Relaxed structures from a DFT study of Sn(OtBu)4 adsorbed on bare Cu(111)

They can include metastable forms and reference structures, such as a clean host or a free molecule. Learned potentials proposed many of the starting structures, and made any amorphous part.

A slab (C16Cu108H36O4Sn), relaxed in r2SCAN+rVV10 with the first 54 atoms held:
165
Lattice="13.0813 0 0 -6.5407 11.3288 0 0 0 30" pbc="T T F"
Cu 2.907 0 5
Cu 7.267 0 5
Cu 11.628 0 5
Cu 0.727 1.259 5
Cu 5.087 1.259 5
Cu 9.448 1.259 5
Cu -1.454 2.518 5
Cu 2.907 2.518 5
Cu 7.267 2.518 5
Cu 0.727 3.776 5
Cu 5.087 3.776 5
Cu 9.448 3.776 5
Cu -1.454 5.035 5
Cu 2.907 5.035 5
Cu 7.267 5.035 5
Cu -3.634 6.294 5
Cu 0.727 6.294 5
Cu 5.087 6.294 5
Cu -1.454 7.553 5
Cu 2.907 7.553 5
Cu 7.267 7.553 5
Cu -3.634 8.811 5
Cu 0.727 8.811 5
Cu 5.087 8.811 5
Cu -5.814 10.07 5
Cu -1.454 10.07 5
Cu 2.907 10.07 5
Cu 1.454 0 7.056
Cu 5.814 0 7.056
Cu 10.174 0 7.056
Cu -0.727 1.259 7.056
Cu 3.634 1.259 7.056
Cu 7.994 1.259 7.056
Cu 1.454 2.518 7.056
Cu 5.814 2.518 7.056
Cu 10.174 2.518 7.056
Cu -0.727 3.776 7.056
Cu 3.634 3.776 7.056
Cu 7.994 3.776 7.056
Cu -2.907 5.035 7.056
Cu 1.454 5.035 7.056
Cu 5.814 5.035 7.056
Cu -0.727 6.294 7.056
Cu 3.634 6.294 7.056
Cu 7.994 6.294 7.056
Cu -2.907 7.553 7.056
Cu 1.454 7.553 7.056
Cu 5.814 7.553 7.056
Cu -5.087 8.811 7.056
Cu -0.727 8.811 7.056
Cu 3.634 8.811 7.056
Cu -2.907 10.07 7.056
Cu 1.454 10.07 7.056
Cu 5.814 10.07 7.056
Cu 2.175 1.219 9.148
Cu 10.908 1.225 9.142
Cu 6.529 1.251 9.079
Cu 0.005 2.481 9.114
Cu 4.349 2.508 9.092
Cu 8.72 2.508 9.085
Cu 2.172 3.758 9.092
Cu 6.531 3.773 9.085
Cu 10.898 3.755 9.094
Cu -0.011 5.016 9.094
Cu 4.349 5.03 9.087
Cu 8.71 5.028 9.089
Cu -2.192 6.274 9.089
Cu 2.167 6.275 9.088
Cu 6.532 6.287 9.093
Cu -0.011 7.53 9.084
Cu 4.357 7.549 9.093
Cu 8.714 7.546 9.093
Cu -2.192 8.796 9.095
Cu 2.178 8.794 9.083
Cu 6.55 8.822 9.112
Cu -4.363 10.084 9.149
Cu -0.013 10.052 9.08
Cu 4.369 10.079 9.139
Cu -2.212 11.315 9.141
Cu 2.182 11.316 9.084
Cu 6.509 11.316 9.127
Cu 5.11 1.279 11.104
Cu 9.396 1.268 11.11
Cu 2.9 2.521 11.119
Cu 7.257 2.533 11.104
Cu 11.613 2.52 11.128
Cu 0.717 3.755 11.12
Cu 5.079 3.788 11.119
Cu 9.435 3.779 11.121
Cu -1.466 5.02 11.133
Cu 2.897 5.023 11.128
Cu 7.258 5.03 11.132
Cu 0.715 6.263 11.131
Cu 5.076 6.274 11.13
Cu 9.438 6.27 11.132
Cu -1.463 7.508 11.122
Cu 2.894 7.511 11.116
Cu 7.26 7.538 11.12
Cu -3.638 8.775 11.124
Cu 0.712 8.759 11.103
Cu 5.076 8.772 11.12
Cu -1.433 10.017 11.111
Cu 2.854 10.022 11.102
Cu 0.709 11.31 11.073
Cu 0.707 1.22 11.181
Cu 7.252 10.075 11.179
Cu -3.556 11.315 11.363
Cu 4.98 11.309 11.356
H 8.993 1.031 13.118
H 5.452 1.265 13.12
H 2.513 10.024 13.117
H -1.028 10.257 13.118
O 2.968 0.011 13.355
H -0.757 2.942 13.447
H 1.944 3.054 13.399
H 6.007 8.227 13.41
H -4.374 8.343 13.434
O 4.998 11.276 13.352
Sn -5.829 11.306 13.613
H 4.259 2.21 14.036
H 3.707 9.077 14.03
C 9.529 1.11 14.083
C 4.888 1.323 14.071
H 10.086 2.044 14.088
H -2.118 9.243 14.088
C 3.078 9.963 14.067
C -1.563 10.178 14.084
C 4.067 0.055 14.285
C 3.899 11.231 14.283
C 1.851 3.411 14.434
H -0.658 4.405 14.439
H 1.773 4.502 14.405
H 6.183 6.783 14.419
H 8.615 6.878 14.423
C 6.108 7.873 14.445
C -0.652 3.313 14.476
C -4.471 7.97 14.463
H 8.753 1.151 14.853
H 5.64 1.447 14.855
H 2.326 9.838 14.851
H -0.786 10.137 14.852
O 0.689 1.364 15.044
H -1.518 2.981 15.048
H 2.76 3.142 14.971
H 5.203 8.146 14.989
H -3.599 8.3 15.028
O 7.276 9.919 15.045
C 0.633 2.779 15.101
C 7.332 8.505 15.101
C 3.526 0.045 15.716
C 4.44 11.239 15.714
H 11.582 0.8 15.89
H 2.879 0.905 15.885
H 5.087 10.379 15.882
H -3.616 10.483 15.891
H 4.355 0.069 16.426
H 3.611 11.215 16.424
C 0.645 3.128 16.593
C 7.335 8.155 16.593
H 0.6 4.21 16.738
H 7.379 7.073 16.737
H -0.212 2.671 17.089
H 1.555 2.747 17.059
H 6.43 8.537 17.067
H -4.884 8.611 17.081

A slab (C16Cu108H36O4Sn), relaxed in r2SCAN+rVV10 with the first 54 atoms held:
165
Lattice="13.0813 0 0 -6.5407 11.3288 0 0 0 30" pbc="T T F"
Cu 2.907 0 5
Cu 7.267 0 5
Cu 11.628 0 5
Cu 0.727 1.259 5
Cu 5.087 1.259 5
Cu 9.448 1.259 5
Cu -1.454 2.518 5
Cu 2.907 2.518 5
Cu 7.267 2.518 5
Cu 0.727 3.776 5
Cu 5.087 3.776 5
Cu 9.448 3.776 5
Cu -1.454 5.035 5
Cu 2.907 5.035 5
Cu 7.267 5.035 5
Cu -3.634 6.294 5
Cu 0.727 6.294 5
Cu 5.087 6.294 5
Cu -1.454 7.553 5
Cu 2.907 7.553 5
Cu 7.267 7.553 5
Cu -3.634 8.811 5
Cu 0.727 8.811 5
Cu 5.087 8.811 5
Cu -5.814 10.07 5
Cu -1.454 10.07 5
Cu 2.907 10.07 5
Cu 1.454 0 7.056
Cu 5.814 0 7.056
Cu 10.174 0 7.056
Cu -0.727 1.259 7.056
Cu 3.634 1.259 7.056
Cu 7.994 1.259 7.056
Cu 1.454 2.518 7.056
Cu 5.814 2.518 7.056
Cu 10.174 2.518 7.056
Cu -0.727 3.776 7.056
Cu 3.634 3.776 7.056
Cu 7.994 3.776 7.056
Cu -2.907 5.035 7.056
Cu 1.454 5.035 7.056
Cu 5.814 5.035 7.056
Cu -0.727 6.294 7.056
Cu 3.634 6.294 7.056
Cu 7.994 6.294 7.056
Cu -2.907 7.553 7.056
Cu 1.454 7.553 7.056
Cu 5.814 7.553 7.056
Cu -5.087 8.811 7.056
Cu -0.727 8.811 7.056
Cu 3.634 8.811 7.056
Cu -2.907 10.07 7.056
Cu 1.454 10.07 7.056
Cu 5.814 10.07 7.056
Cu 2.179 1.232 9.127
Cu 6.528 1.241 9.088
Cu 10.91 1.267 9.147
Cu -0.026 2.5 9.128
Cu 4.348 2.502 9.104
Cu 8.719 2.504 9.089
Cu 10.911 3.735 9.143
Cu 2.166 3.752 9.101
Cu 6.532 3.77 9.084
Cu -0.005 5.015 9.098
Cu 4.351 5.026 9.089
Cu 8.715 5.024 9.088
Cu -2.191 6.271 9.088
Cu 2.172 6.278 9.093
Cu 6.53 6.286 9.09
Cu -0.008 7.537 9.091
Cu 4.353 7.543 9.092
Cu 8.709 7.549 9.087
Cu -2.191 8.795 9.086
Cu 2.175 8.795 9.087
Cu 6.54 8.809 9.099
Cu -0.012 10.053 9.085
Cu 4.358 10.066 9.097
Cu -2.213 11.317 9.144
Cu 2.183 11.318 9.088
Cu 6.537 11.322 9.089
Cu -4.353 10.09 9.151
Cu 0.71 1.232 11.112
Cu 9.404 1.229 11.121
Cu 5.102 1.256 11.125
Cu 2.898 2.515 11.136
Cu 7.248 2.516 11.1
Cu 0.718 3.759 11.134
Cu 5.081 3.775 11.12
Cu 9.408 3.783 11.104
Cu -1.462 5.035 11.117
Cu 2.903 5.025 11.123
Cu 7.242 5.03 11.125
Cu 0.722 6.278 11.127
Cu 5.074 6.281 11.132
Cu 9.431 6.287 11.119
Cu -1.459 7.517 11.12
Cu 2.897 7.529 11.132
Cu 7.253 7.53 11.126
Cu -3.642 8.772 11.115
Cu 0.728 8.777 11.126
Cu 5.068 8.781 11.124
Cu -1.442 10.017 11.102
Cu 2.889 10.038 11.118
Cu 7.249 10.049 11.135
Cu 0.718 11.292 11.099
Cu 5.074 11.289 11.133
Cu 11.57 2.507 11.381
Cu -3.602 11.301 11.382
H 5.553 0.745 13.121
H 8.983 1.758 13.126
H 9.595 4.041 13.181
H -1.621 9.799 13.175
O 2.834 0.308 13.34
O 11.692 2.206 13.344
H 3.085 3.676 13.448
H 0.522 4.498 13.372
H 7.478 9.349 13.379
H 4.908 10.159 13.444
Sn 0.719 1.257 13.632
H 9.803 0.511 14.095
C 5.051 0.97 14.081
C 9.477 1.548 14.093
H 4.722 2.006 14.064
C 10.16 3.933 14.124
H -2.097 4.644 14.095
H -2.992 9.199 14.119
C -2.17 9.914 14.127
C 3.877 0.019 14.294
C 10.652 2.499 14.298
C 0.698 4.82 14.408
H 3.38 5.109 14.444
H 1.066 5.85 14.376
H 6.932 7.994 14.379
H 4.616 8.724 14.438
C 7.296 9.025 14.413
C 3.079 4.059 14.478
C 4.912 9.776 14.474
H 5.813 0.848 14.856
H 8.71 1.685 14.86
H 9.472 4.213 14.926
H -0.261 4.807 14.925
H -4.829 9.04 14.936
H -1.468 9.645 14.92
H 4.165 10.327 15.047
O 1.272 2.54 15.052
H 3.821 3.504 15.053
C 1.694 3.894 15.097
C 6.294 9.948 15.098
O -6.37 11.303 15.053
C 3.339 0.202 15.715
C 11.191 2.323 15.719
H 2.983 1.221 15.861
H 11.55 1.305 15.869
H -1.05 2.99 15.898
H -4.045 10.866 15.896
H 10.402 2.54 16.442
H -2.413 11.312 16.438
C 1.766 4.251 16.584
C 6.218 9.591 16.585
H 2.097 5.284 16.719
H 5.898 8.555 16.719
H 0.786 4.133 17.047
H 2.468 3.587 17.092
H 7.196 9.72 17.051
H 5.508 10.249 17.089

A slab (C16Cu108H36O4Sn), relaxed in r2SCAN+rVV10 with the first 54 atoms held:
165
Lattice="13.0813 0 0 -6.5407 11.3288 0 0 0 30" pbc="T T F"
Cu 2.907 0 5
Cu 7.267 0 5
Cu 11.628 0 5
Cu 0.727 1.259 5
Cu 5.087 1.259 5
Cu 9.448 1.259 5
Cu -1.454 2.518 5
Cu 2.907 2.518 5
Cu 7.267 2.518 5
Cu 0.727 3.776 5
Cu 5.087 3.776 5
Cu 9.448 3.776 5
Cu -1.454 5.035 5
Cu 2.907 5.035 5
Cu 7.267 5.035 5
Cu -3.634 6.294 5
Cu 0.727 6.294 5
Cu 5.087 6.294 5
Cu -1.454 7.553 5
Cu 2.907 7.553 5
Cu 7.267 7.553 5
Cu -3.634 8.811 5
Cu 0.727 8.811 5
Cu 5.087 8.811 5
Cu -5.814 10.07 5
Cu -1.454 10.07 5
Cu 2.907 10.07 5
Cu 1.454 0 7.056
Cu 5.814 0 7.056
Cu 10.174 0 7.056
Cu -0.727 1.259 7.056
Cu 3.634 1.259 7.056
Cu 7.994 1.259 7.056
Cu 1.454 2.518 7.056
Cu 5.814 2.518 7.056
Cu 10.174 2.518 7.056
Cu -0.727 3.776 7.056
Cu 3.634 3.776 7.056
Cu 7.994 3.776 7.056
Cu -2.907 5.035 7.056
Cu 1.454 5.035 7.056
Cu 5.814 5.035 7.056
Cu -0.727 6.294 7.056
Cu 3.634 6.294 7.056
Cu 7.994 6.294 7.056
Cu -2.907 7.553 7.056
Cu 1.454 7.553 7.056
Cu 5.814 7.553 7.056
Cu -5.087 8.811 7.056
Cu -0.727 8.811 7.056
Cu 3.634 8.811 7.056
Cu -2.907 10.07 7.056
Cu 1.454 10.07 7.056
Cu 5.814 10.07 7.056
Cu 2.159 1.243 9.089
Cu 6.533 1.239 9.083
Cu 10.91 1.275 9.141
Cu 4.348 2.499 9.083
Cu 8.719 2.513 9.102
Cu 2.146 3.759 9.141
Cu 6.541 3.763 9.077
Cu 10.897 3.754 9.109
Cu 0.023 5.013 9.085
Cu 4.35 5.017 9.083
Cu 8.739 5.04 9.147
Cu -2.21 6.293 9.092
Cu 2.174 6.28 9.101
Cu 6.539 6.28 9.087
Cu -0.014 7.527 9.098
Cu 4.352 7.546 9.086
Cu 8.728 7.513 9.148
Cu -2.188 8.795 9.099
Cu 2.17 8.8 9.085
Cu 6.535 8.799 9.091
Cu -4.372 10.047 9.086
Cu -0.01 10.052 9.089
Cu 4.352 10.066 9.088
Cu -2.192 11.313 9.089
Cu 2.175 11.318 9.088
Cu 6.53 11.327 9.087
Cu -0.024 2.544 9.218
Cu -1.426 5.055 10.994
Cu 0.713 1.209 11.132
Cu 5.086 1.221 11.122
Cu 9.409 1.213 11.117
Cu 2.921 2.458 11.095
Cu 7.24 2.481 11.109
Cu 5.079 3.74 11.096
Cu 9.419 3.739 11.145
Cu 2.928 5.034 11.115
Cu 7.225 5 11.103
Cu 0.734 6.3 11.134
Cu 5.073 6.287 11.101
Cu 2.902 7.548 11.128
Cu 7.235 7.543 11.113
Cu -1.456 7.551 11.133
Cu -3.641 8.805 11.125
Cu 0.723 8.8 11.129
Cu 5.066 8.8 11.125
Cu 2.894 10.042 11.12
Cu 7.255 10.05 11.122
Cu -1.463 10.053 11.13
Cu -3.642 11.288 11.12
Cu 0.703 11.295 11.122
Cu 5.08 11.297 11.122
Cu 11.573 2.502 11.355
Cu 0.784 3.747 11.376
Cu 9.412 6.27 11.382
H 2.952 2.292 13.144
H 3.406 4.587 13.132
H 7.145 7.243 13.136
H 7.144 4.81 13.212
H 9.599 0.71 13.253
O 10.96 3.063 13.434
O 0.732 4.02 13.373
Sn -1.343 5.033 13.442
O 9.606 5.935 13.371
H 12.04 0.635 13.535
H -1.267 8.11 13.455
H 1.03 7.217 13.918
H 1.562 1.579 13.981
H 8.614 1.976 14.016
H -4.683 8.2 13.969
C 2.35 2.327 14.069
C 2.941 4.726 14.124
C 7.739 7.335 14.062
C 9.466 1.312 14.165
C 7.612 4.849 14.211
H 2.604 5.755 14.199
C 1.795 3.732 14.302
H 8.174 3.926 14.345
C 8.533 6.058 14.323
C 11.912 1.112 14.516
C 10.742 2.083 14.478
C -1.428 8.281 14.528
H -2.493 8.181 14.72
H -1.125 9.312 14.729
H -0.248 1.635 14.757
H 3.027 2.037 14.877
H 3.734 4.552 14.857
H 6.799 4.888 14.941
H 7.019 7.519 14.865
H 9.23 0.609 14.969
C 0.875 7.493 14.967
H 1.175 8.538 15.078
O -0.992 5.938 15.187
H 11.745 0.326 15.257
C -0.589 7.311 15.357
H 1.522 6.88 15.595
C 1.273 3.817 15.739
C 10.593 2.789 15.821
C 9.064 6.144 15.759
H 0.55 3.025 15.937
H 9.663 3.354 15.857
H 0.784 4.772 15.917
H -1.656 3.474 16.004
H 9.818 5.39 15.961
H -3.567 7.114 15.95
H 2.1 3.693 16.441
H 8.234 6.017 16.458
H 10.574 2.059 16.634
C -0.756 7.596 16.848
H -1.798 7.489 17.15
H -0.426 8.61 17.083
H -0.158 6.891 17.427

A slab (C16Cu108H36O4Sn), relaxed in r2SCAN+rVV10 with the first 54 atoms held:
165
Lattice="13.0813 0 0 -6.5407 11.3288 0 0 0 30" pbc="T T F"
Cu 2.907 0 5
Cu 7.267 0 5
Cu 11.628 0 5
Cu 0.727 1.259 5
Cu 5.087 1.259 5
Cu 9.448 1.259 5
Cu -1.454 2.518 5
Cu 2.907 2.518 5
Cu 7.267 2.518 5
Cu 0.727 3.776 5
Cu 5.087 3.776 5
Cu 9.448 3.776 5
Cu -1.454 5.035 5
Cu 2.907 5.035 5
Cu 7.267 5.035 5
Cu -3.634 6.294 5
Cu 0.727 6.294 5
Cu 5.087 6.294 5
Cu -1.454 7.553 5
Cu 2.907 7.553 5
Cu 7.267 7.553 5
Cu -3.634 8.811 5
Cu 0.727 8.811 5
Cu 5.087 8.811 5
Cu -5.814 10.07 5
Cu -1.454 10.07 5
Cu 2.907 10.07 5
Cu 1.454 0 7.056
Cu 5.814 0 7.056
Cu 10.174 0 7.056
Cu -0.727 1.259 7.056
Cu 3.634 1.259 7.056
Cu 7.994 1.259 7.056
Cu 1.454 2.518 7.056
Cu 5.814 2.518 7.056
Cu 10.174 2.518 7.056
Cu -0.727 3.776 7.056
Cu 3.634 3.776 7.056
Cu 7.994 3.776 7.056
Cu -2.907 5.035 7.056
Cu 1.454 5.035 7.056
Cu 5.814 5.035 7.056
Cu -0.727 6.294 7.056
Cu 3.634 6.294 7.056
Cu 7.994 6.294 7.056
Cu -2.907 7.553 7.056
Cu 1.454 7.553 7.056
Cu 5.814 7.553 7.056
Cu -5.087 8.811 7.056
Cu -0.727 8.811 7.056
Cu 3.634 8.811 7.056
Cu -2.907 10.07 7.056
Cu 1.454 10.07 7.056
Cu 5.814 10.07 7.056
Cu 6.524 1.247 9.099
Cu 10.9 1.247 9.091
Cu 2.183 1.267 9.103
Cu -0.002 2.502 9.096
Cu 4.333 2.494 9.14
Cu 8.724 2.5 9.083
Cu 2.19 3.735 9.147
Cu 6.532 3.755 9.079
Cu 10.903 3.763 9.089
Cu 0.007 5.019 9.087
Cu 4.35 5.017 9.085
Cu 8.725 5.02 9.075
Cu -2.174 6.289 9.084
Cu 2.173 6.281 9.088
Cu 6.54 6.28 9.079
Cu -0.013 7.549 9.092
Cu 4.347 7.546 9.08
Cu -4.348 7.56 9.134
Cu 2.167 8.806 9.091
Cu 6.533 8.797 9.096
Cu -4.371 10.031 9.089
Cu -0.039 10.056 9.142
Cu 4.356 10.063 9.086
Cu -6.533 11.318 9.096
Cu -2.175 11.307 9.116
Cu 2.171 11.316 9.088
Cu -2.21 8.833 9.22
Cu -3.678 11.294 11.017
Cu 7.295 0.001 11.113
Cu 0.712 1.248 11.132
Cu 9.459 1.24 11.132
Cu 5.108 1.252 11.146
Cu 7.291 2.502 11.106
Cu 11.625 2.494 11.134
Cu 9.457 3.739 11.125
Cu 0.711 3.753 11.129
Cu 5.115 3.79 11.098
Cu -1.443 4.997 11.122
Cu 2.893 5.044 11.111
Cu 7.288 5.008 11.08
Cu 9.468 6.229 11.085
Cu 0.72 6.272 11.12
Cu 5.068 6.294 11.093
Cu -1.439 7.512 11.13
Cu 2.899 7.543 11.123
Cu 7.225 7.516 11.106
Cu 0.732 8.783 11.125
Cu 5.06 8.796 11.123
Cu 7.226 10.049 11.12
Cu 2.908 10.057 11.12
Cu 5.073 11.313 11.127
Cu 2.933 2.523 11.368
Cu -3.679 8.726 11.36
Cu -1.423 10.072 11.379
H 5.154 4.374 13.053
H 7.818 6.484 13.08
H -2.774 6.58 13.222
O 3.487 2.135 13.271
H 2.862 4.844 13.254
H 0.972 9.454 13.259
H 7.205 0.579 13.449
O -4.072 8.927 13.369
O -1.56 10.487 13.526
H 6.486 10.728 13.481
Sn -3.58 11.085 13.458
H 0.639 1.872 13.818
H 5.94 2.978 13.834
C 5.181 3.748 13.966
C 7.715 6.999 14.049
H 6.81 7.611 14.017
H -0.152 8.329 14.05
C 3.802 3.152 14.241
C 2.773 4.28 14.197
C -2.875 7.005 14.232
C 0.411 9.254 14.183
H 1.755 3.9 14.258
C -4.136 7.853 14.332
H -1.993 7.615 14.423
C 6.852 0.386 14.47
C -0.504 10.43 14.511
C 6.281 10.665 14.557
H 5.225 10.912 14.693
H 6.255 1.239 14.787
H 5.493 4.422 14.769
H 7.591 6.22 14.806
C 0.311 1.731 14.854
H -0.764 1.924 14.889
H -2.894 6.171 14.938
H 6.44 9.634 14.867
H 2.939 4.995 15.007
H 1.148 9.107 14.977
H 7.728 0.313 15.119
O 2.023 0.016 15.2
C 0.62 0.315 15.334
H 0.812 2.471 15.478
C 3.818 2.538 15.643
H 4.572 1.753 15.706
C -4.256 8.381 15.763
H 2.86 2.091 15.889
H 7.859 8.845 15.936
C -1.097 10.227 15.903
H -3.496 9.123 15.985
H -1.487 9.215 16.011
H -1.907 10.934 16.096
H 4.067 3.302 16.383
H -4.147 7.546 16.459
H -0.329 10.374 16.665
C 0.333 0.208 16.83
H 12.373 0.46 17.04
H -6.013 10.525 17.188
H 0.978 0.895 17.381

A slab (C16Cu108H36O4Sn), relaxed in r2SCAN+rVV10 with the first 54 atoms held:
165
Lattice="13.0813 0 0 -6.5407 11.3288 0 0 0 30" pbc="T T F"
Cu 2.907 0 5
Cu 7.267 0 5
Cu 11.628 0 5
Cu 0.727 1.259 5
Cu 5.087 1.259 5
Cu 9.448 1.259 5
Cu -1.454 2.518 5
Cu 2.907 2.518 5
Cu 7.267 2.518 5
Cu 0.727 3.776 5
Cu 5.087 3.776 5
Cu 9.448 3.776 5
Cu -1.454 5.035 5
Cu 2.907 5.035 5
Cu 7.267 5.035 5
Cu -3.634 6.294 5
Cu 0.727 6.294 5
Cu 5.087 6.294 5
Cu -1.454 7.553 5
Cu 2.907 7.553 5
Cu 7.267 7.553 5
Cu -3.634 8.811 5
Cu 0.727 8.811 5
Cu 5.087 8.811 5
Cu -5.814 10.07 5
Cu -1.454 10.07 5
Cu 2.907 10.07 5
Cu 1.454 0 7.056
Cu 5.814 0 7.056
Cu 10.174 0 7.056
Cu -0.727 1.259 7.056
Cu 3.634 1.259 7.056
Cu 7.994 1.259 7.056
Cu 1.454 2.518 7.056
Cu 5.814 2.518 7.056
Cu 10.174 2.518 7.056
Cu -0.727 3.776 7.056
Cu 3.634 3.776 7.056
Cu 7.994 3.776 7.056
Cu -2.907 5.035 7.056
Cu 1.454 5.035 7.056
Cu 5.814 5.035 7.056
Cu -0.727 6.294 7.056
Cu 3.634 6.294 7.056
Cu 7.994 6.294 7.056
Cu -2.907 7.553 7.056
Cu 1.454 7.553 7.056
Cu 5.814 7.553 7.056
Cu -5.087 8.811 7.056
Cu -0.727 8.811 7.056
Cu 3.634 8.811 7.056
Cu -2.907 10.07 7.056
Cu 1.454 10.07 7.056
Cu 5.814 10.07 7.056
Cu 2.165 1.245 9.089
Cu 10.895 1.222 9.127
Cu 6.541 1.251 9.104
Cu 0 2.519 9.121
Cu 4.355 2.51 9.092
Cu 8.715 2.51 9.082
Cu 2.169 3.77 9.116
Cu 6.542 3.767 9.09
Cu 10.895 3.754 9.092
Cu 0.004 5.024 9.113
Cu 4.345 5.022 9.114
Cu 8.717 5.029 9.095
Cu -2.184 6.286 9.089
Cu 2.17 6.273 9.107
Cu 6.542 6.283 9.082
Cu -0.001 7.531 9.12
Cu 4.355 7.541 9.09
Cu 8.719 7.547 9.091
Cu -2.187 8.808 9.087
Cu 2.17 8.804 9.094
Cu 6.534 8.8 9.096
Cu -4.371 10.064 9.092
Cu -0.008 10.068 9.099
Cu 4.359 10.077 9.144
Cu -2.186 11.322 9.092
Cu 2.167 11.318 9.079
Cu 6.501 11.314 9.137
Cu 0.729 1.226 11.124
Cu 5.08 1.24 11.137
Cu 9.397 1.274 11.092
Cu 2.926 2.461 11.112
Cu 7.244 2.518 11.138
Cu 11.601 2.495 11.126
Cu 5.105 3.747 11.133
Cu 9.433 3.777 11.123
Cu -1.503 5.03 11.101
Cu 7.264 5.025 11.129
Cu 5.115 6.278 11.121
Cu 9.435 6.294 11.132
Cu 7.275 7.529 11.125
Cu -1.487 7.556 11.129
Cu 2.917 7.571 11.098
Cu -3.637 8.797 11.132
Cu 0.702 8.824 11.136
Cu 5.095 8.772 11.127
Cu 7.278 10.037 11.121
Cu -1.473 10.061 11.133
Cu 2.873 10.055 11.123
Cu -3.637 11.305 11.129
Cu 0.672 3.688 11.193
Cu 2.998 5.017 11.167
Cu 0.679 6.36 11.176
Cu 0.706 11.322 11.151
Cu 5.089 11.288 11.368
O 1.472 5.031 12.441
H 7.194 10.184 13.32
H 5.241 8.642 13.374
O 4.726 11.294 13.443
Sn 9.335 0.782 13.522
H 5.982 0.161 13.631
H 10.263 3.837 13.626
H 8.499 4.03 13.716
H 2.222 7.122 13.837
H -0.201 9.007 13.826
C 1.511 5.084 13.889
H 3.511 5.904 13.924
H 2.934 3.461 13.982
H -0.596 4.659 14.013
H -0.209 6.389 13.962
H 1.236 2.951 14.061
H 0.641 0.363 14.256
C 9.432 4.123 14.283
C 2.509 6.164 14.281
O 1.871 10.511 14.286
C 6.884 10.641 14.273
C 1.949 3.715 14.387
C 0.106 5.421 14.363
H 3.854 8.983 14.437
C 4.94 9.055 14.35
H 9.564 5.177 14.542
C 5.382 10.507 14.47
C 6.263 0.281 14.684
H 6.716 1.267 14.819
C 0.043 9.143 14.886
H 5.41 8.436 15.119
H -5.652 10.127 15.068
C 0.692 10.506 15.1
O 9.229 1.863 15.189
H 0.731 8.352 15.186
H 5.348 0.244 15.28
H 2.548 6.287 15.367
C 9.397 3.237 15.521
H 2.006 3.697 15.478
H 0.057 5.463 15.453
H -0.877 9.047 15.468
H -1.533 3.089 15.678
H 7.277 3.527 15.831
C 5.003 11.053 15.843
H 11.833 0.771 15.931
H 3.928 10.976 16.012
C 10.701 3.377 16.305
C 8.206 3.626 16.397
H -2.229 4.407 16.637
H 5.514 10.481 16.621
C 1.09 10.672 16.566
H 8.116 0.309 16.713
H 8.294 4.658 16.742
H 1.787 9.88 16.851
H 10.68 2.725 17.18
H 0.213 10.61 17.215
H 8.153 2.969 17.267
